Relaxed structures from a DFT study of interstitial N at the coincidence interface of C54 TiSi2(001) with Si-terminated 3C-SiC(111)

They can include metastable forms and reference structures, such as a clean host or a free molecule. Learned potentials proposed many of the starting structures, and made any amorphous part.

A periodic cell (1 N, 64 Si and 32 Ti atoms), relaxed in r2SCAN:
97
Lattice="9.5577 0 0 4.7789 8.228 8.5215 4.7789 -8.228 8.5215" pbc="T T T"
Si 3.505 -0.89 1.786
Si 8.288 -0.893 1.768
Ti 1.124 0.442 1.773
Ti 5.886 0.454 1.773
Si 7.055 -0.321 3.848
Si 7.075 -2.957 3.913
Si 2.299 -2.942 3.922
Ti 4.693 -1.623 3.911
Ti 9.472 -1.606 3.908
Si 2.318 -0.269 3.905
Si 4.692 1.161 3.906
Si 9.514 1.213 3.85
Ti 2.318 2.509 3.911
Ti 7.097 2.492 3.907
Ti 8.284 0.446 5.905
Ti 10.678 -3.683 6.048
Si 3.514 -2.351 6.043
Si 8.28 -2.383 6.026
Si 5.879 -0.895 6.019
Si 10.714 -0.908 6.023
Ti 3.505 0.448 6.048
Si 5.857 1.798 6.024
Si 10.69 1.786 6.019
Si 3.496 3.241 6.045
Si 8.288 3.273 6.027
Ti 5.89 4.579 6.048
Si 3.513 -5.007 6.061
Si 8.279 -5.01 6.056
Ti 5.897 -3.673 6.051
Ti 10.672 4.569 6.051
N 8.284 0.446 7.787
Si 7.095 -7.059 8.184
Si 11.866 -7.067 8.184
Ti 4.708 -5.717 8.181
Ti 9.479 -5.728 8.185
Si 7.101 -4.37 8.182
Si 11.881 -4.391 8.178
Si 9.48 -2.96 8.167
Si 4.719 -2.932 8.178
Ti 11.885 -1.622 8.175
Ti 7.141 -1.516 8.18
Si 4.717 -0.26 8.186
Si 11.854 1.15 8.187
Ti 9.427 2.402 8.181
Ti 4.684 2.508 8.175
Si 7.088 3.849 8.166
Si 11.852 3.822 8.177
Si 4.688 5.281 8.18
Si 9.468 5.261 8.183
Ti 7.089 6.611 8.185
Ti 11.86 6.601 8.181
Si 9.621 -0.49 8.384
Si 6.947 1.382 8.384
Si 8.283 -6.448 10.306
Si 13.058 -6.444 10.289
Si 5.905 -4.993 10.304
Si 10.68 -5.001 10.309
Ti 8.294 -3.669 10.322
Ti 13.071 -3.658 10.307
Si 10.689 -2.351 10.333
Si 5.908 -2.329 10.305
Si 13.067 -0.885 10.322
Si 13.06 1.777 10.32
Si 5.879 3.24 10.334
Si 10.661 3.22 10.306
Ti 8.275 4.565 10.32
Ti 13.055 4.555 10.306
Si 5.887 5.893 10.308
Si 10.662 5.885 10.303
Si 8.272 -0.891 10.43
Ti 5.879 0.441 10.386
Ti 10.691 0.456 10.386
Si 8.294 1.782 10.429
Si 9.491 -4.395 12.443
Si 14.272 -4.38 12.434
Si 7.094 -2.945 12.444
Si 11.888 -2.95 12.45
Ti 14.27 -1.61 12.446
Ti 11.855 2.495 12.445
Si 9.475 3.837 12.442
Si 14.239 3.841 12.448
Ti 9.498 -1.63 12.48
Si 7.085 -0.257 12.5
Si 11.884 -0.29 12.469
Si 9.483 1.148 12.5
Si 14.244 1.181 12.471
Ti 7.07 2.515 12.481
Si 8.277 -2.329 14.581
Si 13.068 -2.327 14.576
Si 10.676 -0.881 14.592
Si 15.444 -0.893 14.59
Ti 8.285 0.449 14.602
Ti 13.063 0.448 14.589
Si 10.682 1.784 14.589
Si 15.45 1.773 14.591
Si 9.482 -0.272 16.704
Si 14.252 -0.281 16.704

A periodic cell (1 N, 64 Si and 32 Ti atoms), relaxed in r2SCAN:
97
Lattice="9.5577 0 0 4.7789 8.228 8.5215 4.7789 -8.228 8.5215" pbc="T T T"
Si 3.597 -0.844 2.048
Si 1.199 0.606 2.044
Si 5.971 0.616 2.047
Ti 3.586 1.943 2.039
Ti 8.363 1.941 2.03
Si 8.356 -0.833 2.055
Si 9.62 2.667 4.102
Ti 2.391 4.003 4.146
Si 4.793 -2.896 4.193
Si 9.577 -2.891 4.181
Si 2.397 -1.448 4.182
Si 7.169 -1.448 4.189
Ti 4.785 -0.105 4.184
Ti 9.562 -0.101 4.18
Si 2.393 1.216 4.171
Si 7.177 1.214 4.165
Si 4.776 2.664 4.164
Ti 7.162 4.006 4.152
Si 8.383 3.201 6.198
Si 5.818 4.694 6.21
Si 8.377 -4.958 6.314
Si 3.592 -4.949 6.316
Si 5.984 -3.513 6.318
Si 10.758 -3.506 6.316
Ti 3.588 -2.174 6.312
Ti 8.37 -2.182 6.306
Si 5.978 -0.839 6.311
Si 10.756 -0.835 6.308
Si 3.583 0.604 6.308
Si 8.373 0.625 6.314
Ti 5.965 1.921 6.291
Ti 10.738 1.963 6.312
Si 3.572 3.275 6.283
Si 10.797 4.732 6.28
Ti 8.353 5.958 6.343
N 8.009 4.137 7.735
Si 6.886 5.429 8.335
Si 4.784 -6.999 8.435
Si 9.561 -7.011 8.434
Si 7.182 -5.571 8.428
Si 11.951 -5.561 8.432
Ti 4.785 -4.226 8.433
Ti 9.563 -4.226 8.437
Si 7.174 -2.886 8.432
Si 11.952 -2.894 8.439
Si 4.786 -1.451 8.44
Si 9.566 -1.451 8.437
Ti 7.185 -0.088 8.433
Ti 11.957 -0.126 8.442
Si 4.764 1.188 8.43
Si 12.016 2.62 8.434
Ti 4.732 4.002 8.434
Si 12 5.376 8.448
Si 9.592 6.828 8.445
Si 14.273 6.837 8.447
Ti 7.178 8.089 8.436
Ti 11.944 8.129 8.437
Si 9.582 1.194 8.457
Si 7.053 2.666 8.486
Ti 9.737 3.988 8.493
Si 5.994 -4.944 10.534
Si 8.362 -3.511 10.546
Si 10.758 -4.951 10.558
Si 13.149 -3.505 10.558
Ti 5.978 -2.169 10.56
Ti 10.762 -2.176 10.567
Si 8.371 -0.83 10.562
Si 13.151 -0.847 10.578
Si 5.99 0.622 10.57
Si 10.772 0.601 10.574
Ti 8.378 1.948 10.575
Ti 13.163 1.93 10.583
Si 10.806 3.228 10.635
Si 5.988 3.315 10.579
Si 13.155 4.719 10.592
Si 8.376 4.757 10.63
Ti 10.758 6.042 10.569
Ti 5.991 6.05 10.559
Si 9.518 -2.867 12.655
Si 14.343 -2.91 12.697
Si 11.957 -1.458 12.71
Si 7.163 -1.436 12.681
Ti 9.563 -0.112 12.699
Ti 14.345 -0.108 12.696
Si 7.18 1.224 12.699
Si 11.959 1.205 12.71
Si 9.563 2.665 12.714
Si 14.344 2.665 12.713
Ti 7.177 3.999 12.729
Ti 11.968 4.002 12.728
Ti 8.342 -2.156 14.803
Si 10.738 -0.85 14.834
Si 15.538 -0.849 14.822
Si 8.366 0.617 14.824
Si 13.149 0.588 14.831
Ti 10.763 1.932 14.834
Ti 15.54 1.939 14.827

A periodic cell (1 N, 64 Si and 32 Ti atoms), relaxed in r2SCAN:
97
Lattice="9.5577 0 0 4.7789 8.228 8.5215 4.7789 -8.228 8.5215" pbc="T T T"
Ti 1.22 -1.898 2.016
Ti 6.004 -1.85 1.98
Si 8.399 -0.571 2.03
Si 3.611 -0.528 2.028
Si 1.227 0.874 2.04
Si 6.009 0.892 2.033
Si 4.835 -2.673 4.097
Si 9.587 -2.632 4.137
Si 7.193 -1.211 4.147
Si 2.428 -1.175 4.15
Ti 9.595 0.139 4.166
Ti 4.813 0.173 4.156
Si 2.42 1.477 4.167
Si 7.209 1.473 4.164
Si 4.823 2.916 4.16
Si 9.592 2.917 4.165
Ti 10.793 -6.043 6.299
Si 8.398 -4.705 6.292
Si 6.002 -3.275 6.289
Si 10.791 -3.259 6.26
Ti 3.634 -1.951 6.256
Ti 8.399 -1.927 6.277
Si 6.004 -0.61 6.272
Si 10.795 -0.595 6.288
Si 3.617 0.848 6.294
Si 8.396 0.853 6.293
Ti 6.006 2.175 6.288
Ti 10.776 2.19 6.287
Si 3.628 3.535 6.276
Si 8.386 3.518 6.277
Si 5.993 4.95 6.27
Si 10.789 4.97 6.264
Ti 6.054 -6.088 6.402
Si 3.6 -4.652 6.381
Ti 7.187 -8.062 8.418
Ti 11.96 -8.092 8.432
Si 9.589 -6.734 8.43
Si 11.965 -5.317 8.445
Ti 9.601 -3.957 8.412
Si 7.207 -2.635 8.41
Si 11.986 -2.635 8.411
Si 4.804 -1.192 8.408
Si 9.588 -1.182 8.408
Ti 7.194 0.139 8.408
Ti 11.969 0.151 8.425
Si 4.805 1.476 8.421
Si 9.578 1.484 8.434
Si 7.197 2.93 8.419
Si 12.022 2.903 8.355
Ti 4.804 4.257 8.425
Ti 9.58 4.283 8.368
Si 7.15 5.61 8.366
Si 11.972 5.59 8.394
Si 4.798 7.035 8.412
Si 9.565 7.055 8.39
Si 4.793 -6.753 8.458
Si 7.22 -5.281 8.46
Ti 4.824 -3.967 8.454
Si 10.819 3.595 10.422
Si 8.351 5.147 10.423
Si 8.394 -3.246 10.543
Ti 6.005 -1.915 10.537
Ti 10.784 -1.906 10.541
Si 8.392 -0.576 10.531
Si 13.176 -0.581 10.541
Si 6.006 0.868 10.536
Ti 8.399 -6.025 10.566
Ti 13.172 -6.022 10.564
Si 6.007 -4.692 10.567
Si 10.777 -4.68 10.553
Si 13.169 -3.245 10.551
Si 10.778 0.892 10.564
Ti 13.143 2.212 10.558
Ti 8.443 2.292 10.594
Si 6.004 3.545 10.553
Si 13.152 5.002 10.551
N 9.792 3.695 11.938
Ti 7.21 -3.977 12.676
Ti 11.983 -3.979 12.675
Si 9.595 -2.665 12.664
Si 14.37 -2.644 12.662
Si 7.196 -1.208 12.67
Si 11.994 -1.195 12.67
Ti 9.594 0.047 12.688
Ti 14.369 0.139 12.674
Si 7.153 1.419 12.672
Si 11.979 1.442 12.721
Si 14.371 2.914 12.687
Ti 7.261 4.227 12.659
Ti 11.937 4.209 12.673
Si 9.363 2.475 13.052
Ti 8.402 -1.931 14.796
Ti 13.179 -1.933 14.791
Si 10.804 -0.626 14.821
Si 15.561 -0.605 14.807
Si 8.39 0.786 14.845
Si 13.203 0.845 14.825

A periodic cell (1 N, 64 Si and 32 Ti atoms), relaxed in r2SCAN:
97
Lattice="9.5577 0 0 4.7789 8.228 8.5215 4.7789 -8.228 8.5215" pbc="T T T"
Ti 7.169 0.006 0.005
Si 10.544 0.476 1.832
Ti 5.982 -2.064 2.138
Si 3.601 -0.795 2.107
Si 8.346 -0.741 2.148
Si 5.969 0.704 2.144
Ti 3.464 1.96 2.196
N 1.801 1.02 3.21
Si 2.435 -1.45 4.242
Ti 9.682 0.101 4.209
Ti 7.175 -4.11 4.273
Si 4.797 -2.801 4.27
Si 9.572 -2.772 4.262
Si 7.186 -1.334 4.269
Ti 4.806 -0.013 4.286
Si 7.176 1.359 4.26
Si 4.802 2.805 4.255
Si 9.545 2.856 4.296
Si 2.606 1.601 4.577
Ti 10.747 -6.161 6.399
Si 3.584 -4.838 6.393
Si 8.357 -4.839 6.408
Si 5.983 -3.39 6.401
Si 10.754 -3.376 6.392
Ti 3.595 -2.063 6.398
Ti 8.378 -2.061 6.4
Si 6.008 -0.729 6.4
Si 10.785 -0.686 6.372
Si 8.385 0.733 6.387
Ti 5.976 2.058 6.399
Si 8.34 3.412 6.412
Si 13.149 3.42 6.43
Si 5.974 4.85 6.399
Si 10.734 4.873 6.417
Si 3.652 0.647 6.486
Ti 10.731 2.11 6.481
Si 14.27 -6.812 8.438
Si 9.539 -6.898 8.538
Si 11.916 -5.435 8.525
Ti 9.546 -4.104 8.526
Ti 14.33 -4.101 8.527
Si 7.171 -2.788 8.532
Si 11.941 -2.774 8.524
Si 9.567 -1.325 8.517
Si 14.34 -1.327 8.532
Ti 7.177 -0.004 8.526
Ti 11.947 0.004 8.545
Si 7.172 2.769 8.534
Ti 4.793 4.121 8.54
Ti 9.569 4.102 8.533
Si 7.191 5.419 8.508
Si 11.951 5.442 8.527
Si 4.776 6.874 8.495
Si 9.584 6.879 8.513
Si 7.139 -5.479 8.554
Si 9.554 1.323 8.55
Si 4.803 1.361 8.556
Si 11.962 2.783 8.562
Ti 13.119 -6.151 10.639
Ti 5.978 6.101 10.626
Si 10.739 -4.83 10.656
Si 15.49 -4.718 10.682
Si 8.353 -3.392 10.663
Si 13.128 -3.365 10.655
Ti 10.75 -2.054 10.653
Ti 15.531 -2.034 10.657
Si 8.368 -0.729 10.651
Si 13.142 -0.716 10.658
Si 5.982 0.71 10.661
Si 10.757 0.725 10.664
Ti 8.366 2.054 10.664
Ti 13.149 2.06 10.672
Si 10.757 3.39 10.669
Si 15.535 3.372 10.661
Si 8.376 4.825 10.66
Si 13.141 4.835 10.662
Ti 11.943 -4.101 12.787
Ti 16.725 -4.036 12.819
Si 9.562 -2.772 12.785
Si 14.326 -2.762 12.787
Si 11.947 -1.326 12.778
Si 16.725 -1.308 12.785
Ti 9.554 0.004 12.775
Ti 14.337 0.01 12.783
Si 11.946 1.338 12.783
Si 16.721 1.353 12.786
Si 9.561 2.78 12.79
Si 14.335 2.792 12.796
Ti 7.172 4.095 12.789
Ti 17.91 -2.057 14.907
Ti 13.134 -2.038 14.913
Si 10.741 -0.72 14.885
Si 15.531 -0.705 14.913
Si 13.149 0.739 14.898
Si 17.899 0.702 14.89
Ti 10.757 2.06 14.903
Ti 11.971 -0.046 16.967

A periodic cell (1 N, 64 Si and 32 Ti atoms), relaxed in r2SCAN:
97
Lattice="9.5577 0 0 4.7789 8.228 8.5215 4.7789 -8.228 8.5215" pbc="T T T"
Si 8.339 -0.707 2.047
Si 3.565 -0.713 2.057
Si 5.954 0.737 2.052
Si 1.167 0.76 2.08
Si 4.76 -2.775 4.179
Si 9.542 -2.797 4.18
Si 2.383 -1.327 4.186
Si 7.143 -1.34 4.187
Ti 9.541 -0.085 4.204
Ti 4.759 0.007 4.19
Si 7.1 1.288 4.188
Si 11.926 1.31 4.237
Si 4.761 2.782 4.203
Si 9.311 2.343 4.569
Si 3.555 -4.841 6.315
Si 8.354 -4.825 6.314
Si 5.957 -3.389 6.302
Si 10.719 -3.41 6.307
Ti 3.569 -2.064 6.307
Ti 8.349 -2.063 6.312
Si 10.751 -0.758 6.337
Si 5.951 -0.737 6.323
Si 3.593 0.713 6.341
Ti 5.961 2.053 6.337
Si 3.566 3.391 6.33
Si 5.959 4.837 6.298
Si 10.728 4.821 6.327
Si 8.338 0.654 6.361
Ti 10.781 2.008 6.44
Si 8.325 3.445 6.418
Si 7.191 -5.457 8.392
Ti 4.748 -4.076 8.405
Si 7.141 -2.77 8.432
Si 11.876 -2.75 8.403
Si 4.733 -1.305 8.427
Si 9.524 -1.325 8.45
Ti 4.769 4.139 8.45
Si 7.154 5.461 8.448
Si 11.933 5.461 8.447
Si 4.756 6.914 8.445
Si 9.53 6.904 8.445
Si 9.531 -6.884 8.459
Si 14.304 -6.876 8.471
Si 11.924 -5.43 8.456
Ti 9.53 -4.103 8.462
Ti 7.128 0.004 8.47
Ti 11.913 0.034 8.455
Si 9.519 1.344 8.496
Si 4.758 1.362 8.468
Si 7.134 2.779 8.482
Si 11.946 2.815 8.498
Ti 9.55 4.129 8.491
Si 5.989 -4.765 10.459
Si 13.076 -3.213 10.461
Ti 5.951 -1.982 10.539
Ti 8.312 -6.148 10.595
Ti 13.168 -6.068 10.631
Si 10.73 -4.815 10.591
Si 8.32 -3.358 10.588
Ti 10.725 -2.029 10.575
Si 8.347 -0.703 10.589
Si 13.116 -0.66 10.587
Si 10.732 0.742 10.599
Si 5.956 0.76 10.592
Ti 8.34 2.074 10.602
Ti 13.126 2.071 10.603
Si 5.946 3.416 10.59
Si 10.733 3.405 10.604
Si 13.12 4.85 10.581
Si 8.337 4.851 10.589
Ti 5.952 6.19 10.579
Ti 10.731 6.182 10.575
N 14.519 -4.664 11.975
Ti 16.664 -4.15 12.711
Ti 11.987 -4.132 12.697
Si 9.534 -2.764 12.696
Si 14.339 -2.805 12.656
Si 7.14 -1.343 12.706
Si 11.933 -1.307 12.709
Ti 9.542 0.008 12.725
Ti 14.318 0.041 12.715
Si 7.156 1.341 12.723
Si 11.924 1.346 12.726
Si 9.539 2.785 12.724
Si 14.328 2.784 12.719
Ti 7.152 4.117 12.713
Ti 11.936 4.119 12.713
Ti 8.347 -2.059 14.836
Ti 13.139 -2.082 14.815
Si 10.742 -0.726 14.848
Si 15.509 -0.742 14.831
Ti 15.511 2.043 14.847
Ti 10.723 2.058 14.846
Si 8.343 0.721 14.852
Si 13.122 0.716 14.853
Ti 11.916 0.019 16.984
Ti 16.699 0.008 16.967

A periodic cell (64 Si and 32 Ti atoms), relaxed in r2SCAN:
96
Lattice="9.5577 0 0 4.7789 8.228 8.5215 4.7789 -8.228 8.5215" pbc="T T T"
Si 3.562 -0.718 2.065
Si 8.341 -0.717 2.065
Si 1.171 0.727 2.066
Si 5.95 0.727 2.066
Si 4.756 -2.775 4.195
Si 9.535 -2.774 4.195
Si 2.366 -1.329 4.196
Si 7.144 -1.329 4.196
Ti 4.756 0.008 4.197
Ti 9.535 0.007 4.197
Si 2.367 1.34 4.195
Si 7.145 1.339 4.196
Si 4.755 2.785 4.197
Si 9.533 2.784 4.197
Si 3.563 -4.832 6.326
Si 8.341 -4.832 6.326
Si 5.95 -3.387 6.327
Si 10.729 -3.386 6.327
Ti 3.561 -2.055 6.325
Ti 8.34 -2.055 6.325
Si 5.952 -0.718 6.326
Si 10.731 -0.717 6.326
Si 3.561 0.727 6.327
Si 8.339 0.727 6.327
Ti 5.951 2.059 6.325
Ti 10.73 2.059 6.325
Si 3.563 3.397 6.326
Si 8.341 3.397 6.326
Si 5.95 4.842 6.327
Si 10.729 4.841 6.327
Si 4.756 -6.888 8.456
Si 9.535 -6.888 8.456
Si 7.144 -5.443 8.457
Si 11.923 -5.443 8.457
Ti 4.756 -4.105 8.459
Ti 9.535 -4.106 8.458
Si 7.146 -2.774 8.456
Si 11.925 -2.774 8.456
Si 4.755 -1.329 8.457
Si 9.534 -1.329 8.457
Ti 7.146 0.008 8.458
Ti 11.925 0.008 8.458
Si 4.757 1.34 8.456
Si 9.535 1.34 8.456
Si 7.144 2.785 8.457
Si 11.923 2.785 8.457
Ti 4.756 4.123 8.458
Ti 9.535 4.122 8.458
Si 7.146 5.454 8.456
Si 11.925 5.454 8.456
Si 4.755 6.899 8.457
Si 9.534 6.899 8.457
Ti 8.34 -6.169 10.586
Ti 13.118 -6.169 10.586
Si 5.952 -4.831 10.587
Si 10.731 -4.832 10.587
Si 8.34 -3.386 10.588
Si 13.118 -3.386 10.588
Ti 5.95 -2.055 10.586
Ti 10.729 -2.055 10.586
Si 8.341 -0.718 10.586
Si 13.12 -0.718 10.587
Si 5.95 0.727 10.588
Si 10.729 0.728 10.588
Ti 8.34 2.059 10.585
Ti 13.119 2.059 10.586
Si 5.952 3.396 10.587
Si 10.73 3.396 10.587
Si 8.339 4.841 10.588
Si 13.118 4.841 10.588
Ti 5.95 6.173 10.586
Ti 10.729 6.173 10.586
Ti 7.146 -4.106 12.719
Ti 11.924 -4.106 12.719
Si 9.536 -2.775 12.717
Si 14.314 -2.774 12.717
Si 7.144 -1.329 12.718
Si 11.923 -1.329 12.718
Ti 9.535 0.008 12.719
Ti 14.314 0.008 12.719
Si 7.146 1.339 12.717
Si 11.925 1.339 12.717
Si 9.534 2.785 12.718
Si 14.312 2.784 12.718
Ti 7.146 4.122 12.719
Ti 11.924 4.122 12.719
Ti 8.34 -2.055 14.846
Ti 13.119 -2.055 14.846
Si 10.731 -0.717 14.847
Si 15.51 -0.717 14.847
Si 8.339 0.728 14.848
Si 13.118 0.727 14.848
Ti 10.729 2.059 14.847
Ti 15.508 2.059 14.846
Ti 11.924 0.009 16.98
Ti 16.703 0.009 16.979

A periodic cell (1 N, 64 Si and 32 Ti atoms), relaxed in r2SCAN:
97
Lattice="9.5577 0 0 4.7789 8.228 8.5215 4.7789 -8.228 8.5215" pbc="T T T"
Ti 1.428 -1.273 2.03
Ti 6.207 -1.256 2.033
Si 3.802 0.081 2.036
Si 1.429 1.511 2.037
Si 8.625 0.028 2.092
Si 6.164 1.562 2.093
Ti 2.624 -3.313 4.144
Ti 7.402 -3.322 4.159
Si 5.011 -1.984 4.154
Si 9.794 -1.993 4.158
Si 2.614 -0.54 4.157
Si 7.389 -0.541 4.174
Ti 4.996 0.793 4.171
Ti 9.792 0.804 4.171
Si 2.615 2.131 4.156
Si 7.398 2.134 4.173
Si 4.992 3.584 4.16
Si 9.776 3.577 4.155
Ti 11.028 -5.476 6.281
Ti 6.215 -5.369 6.288
Si 8.607 -4.056 6.286
Si 3.809 -4.029 6.295
Si 6.21 -2.597 6.285
Si 10.989 -2.615 6.281
Ti 3.809 -1.267 6.276
Ti 8.596 -1.277 6.28
Si 6.196 0.078 6.28
Si 10.983 0.07 6.28
Si 3.804 1.519 6.282
Si 8.591 1.512 6.281
Ti 6.19 2.862 6.281
Ti 10.977 2.852 6.277
Si 3.798 4.208 6.28
Si 8.576 4.188 6.283
Si 6.181 5.647 6.286
Si 10.977 5.619 6.297
Ti 7.394 -7.43 8.417
Si 5.043 -6.08 8.438
Si 9.767 -6.091 8.444
Si 7.402 -4.636 8.42
Si 12.167 -4.604 8.438
Ti 5.008 -3.3 8.416
Ti 9.785 -3.308 8.413
Si 7.4 -1.979 8.403
Si 12.166 -1.977 8.407
Si 5.001 -0.532 8.394
Si 9.79 -0.543 8.395
Ti 7.393 0.798 8.384
Ti 12.172 0.799 8.398
Si 4.995 2.134 8.395
Si 9.784 2.123 8.393
Si 7.385 3.571 8.404
Si 12.178 3.569 8.409
Ti 5.003 4.905 8.413
Ti 9.779 4.895 8.417
Si 7.385 6.226 8.419
Si 12.177 6.193 8.438
Si 5.02 7.681 8.445
Si 9.741 7.67 8.441
Ti 12.175 -7.43 8.561
Si 6.187 -4.045 10.541
Si 10.964 -4.029 10.55
Si 8.583 -2.595 10.542
Si 13.346 -2.6 10.535
Ti 6.179 -1.279 10.503
Ti 10.964 -1.26 10.538
Si 8.593 0.094 10.485
Si 13.352 0.059 10.514
Si 6.195 1.497 10.486
Si 10.992 1.531 10.515
Ti 13.38 2.845 10.538
Ti 8.607 2.865 10.504
Si 6.204 4.186 10.541
Si 10.998 4.191 10.536
Si 8.6 5.635 10.543
Ti 8.58 -5.368 10.552
Ti 13.359 -5.386 10.555
Si 13.383 5.62 10.551
Si 14.545 -1.998 12.65
Si 7.405 -0.54 12.554
Ti 9.799 0.791 12.601
Ti 14.544 0.807 12.599
Si 7.383 2.133 12.557
Ti 7.383 -3.319 12.664
Ti 12.164 -3.308 12.68
Si 9.769 -1.978 12.678
Si 12.167 -0.535 12.663
Si 12.175 2.128 12.663
Si 9.797 3.591 12.652
Si 14.575 3.571 12.679
Si 15.612 -0.141 14.596
Si 8.73 1.729 14.606
Ti 13.35 -1.271 14.809
Ti 8.536 -1.165 14.804
Si 10.963 0.091 14.798
Si 13.383 1.501 14.799
N 16.948 0.792 15.199

A periodic cell (1 N, 64 Si and 32 Ti atoms), relaxed in r2SCAN:
97
Lattice="9.5577 0 0 4.7789 8.228 8.5215 4.7789 -8.228 8.5215" pbc="T T T"
Si 5.961 0.677 2.142
Ti 3.566 2.007 2.141
Ti 5.931 -2.092 2.219
Ti 10.744 -2.108 2.221
Si 3.563 -0.766 2.157
Si 10.743 0.697 2.171
Ti 8.346 2.017 2.156
Si 8.325 -0.762 2.266
Ti 7.123 -4.166 4.317
Si 4.738 -2.832 4.305
Si 9.535 -2.799 4.335
Si 7.137 -1.395 4.336
Si 11.935 -1.36 4.307
Ti 4.766 -0.041 4.283
Ti 9.551 -0.022 4.317
Si 7.147 1.294 4.279
Si 11.941 1.299 4.285
Si 4.766 2.728 4.27
Si 9.543 2.744 4.28
Ti 7.15 4.067 4.269
Ti 11.929 4.085 4.266
Si 8.345 -4.872 6.416
Si 13.11 -4.87 6.411
Si 5.946 -3.424 6.428
Si 10.735 -3.435 6.426
Ti 8.336 -2.1 6.436
Ti 13.116 -2.1 6.423
Si 5.94 -0.758 6.425
Si 10.729 -0.77 6.427
Si 8.329 0.677 6.418
Si 13.122 0.676 6.413
Ti 5.945 2.007 6.407
Ti 10.722 1.999 6.405
Si 8.328 3.335 6.401
Si 13.12 3.303 6.382
Si 5.962 4.789 6.376
Si 10.687 4.779 6.383
Ti 8.336 6.129 6.404
N 13.118 6.135 8.142
Si 9.549 -6.948 8.534
Si 14.311 -6.921 8.523
Si 7.153 -5.489 8.538
Si 11.932 -5.509 8.541
Ti 9.54 -4.163 8.54
Ti 14.311 -4.153 8.544
Si 7.139 -2.813 8.54
Si 11.925 -2.82 8.539
Si 9.534 -1.379 8.541
Si 14.305 -1.371 8.541
Ti 7.134 -0.024 8.54
Ti 11.921 -0.035 8.544
Si 9.52 1.296 8.536
Si 14.299 1.314 8.54
Si 11.92 2.728 8.525
Si 7.123 2.755 8.535
Ti 9.515 4.068 8.533
Ti 14.259 4.175 8.539
Si 7.125 5.426 8.543
Si 9.546 6.835 8.544
Ti 11.973 8.093 8.538
Ti 7.158 8.198 8.533
Si 11.779 5.198 8.736
Si 14.453 7.068 8.747
Si 8.332 -3.435 10.647
Ti 10.734 -2.094 10.649
Ti 15.496 -2.105 10.65
Si 8.341 -0.76 10.646
Si 10.737 -4.885 10.66
Si 15.512 -4.878 10.666
Si 13.115 -3.432 10.664
Si 13.116 -0.761 10.663
Si 10.719 0.683 10.667
Si 15.494 0.692 10.662
Ti 8.328 2.021 10.661
Ti 13.106 2.012 10.677
Si 10.712 3.336 10.69
Si 15.492 3.356 10.663
Si 8.334 4.799 10.679
Si 13.126 4.795 10.785
Si 9.566 -2.863 12.727
Si 16.663 -1.329 12.728
Si 14.301 -2.813 12.784
Si 11.928 -1.382 12.784
Ti 9.523 -0.046 12.787
Ti 14.302 -0.028 12.791
Si 11.908 1.292 12.799
Si 16.684 1.306 12.79
Si 9.51 2.736 12.806
Si 14.305 2.74 12.8
Ti 16.687 4.082 12.804
Ti 8.334 -2.099 14.781
Si 15.489 -0.754 14.897
Si 10.767 -0.743 14.901
Si 13.124 0.701 14.924
Si 17.89 0.734 14.904
Ti 10.73 2.032 14.925
Ti 15.506 2.022 14.929
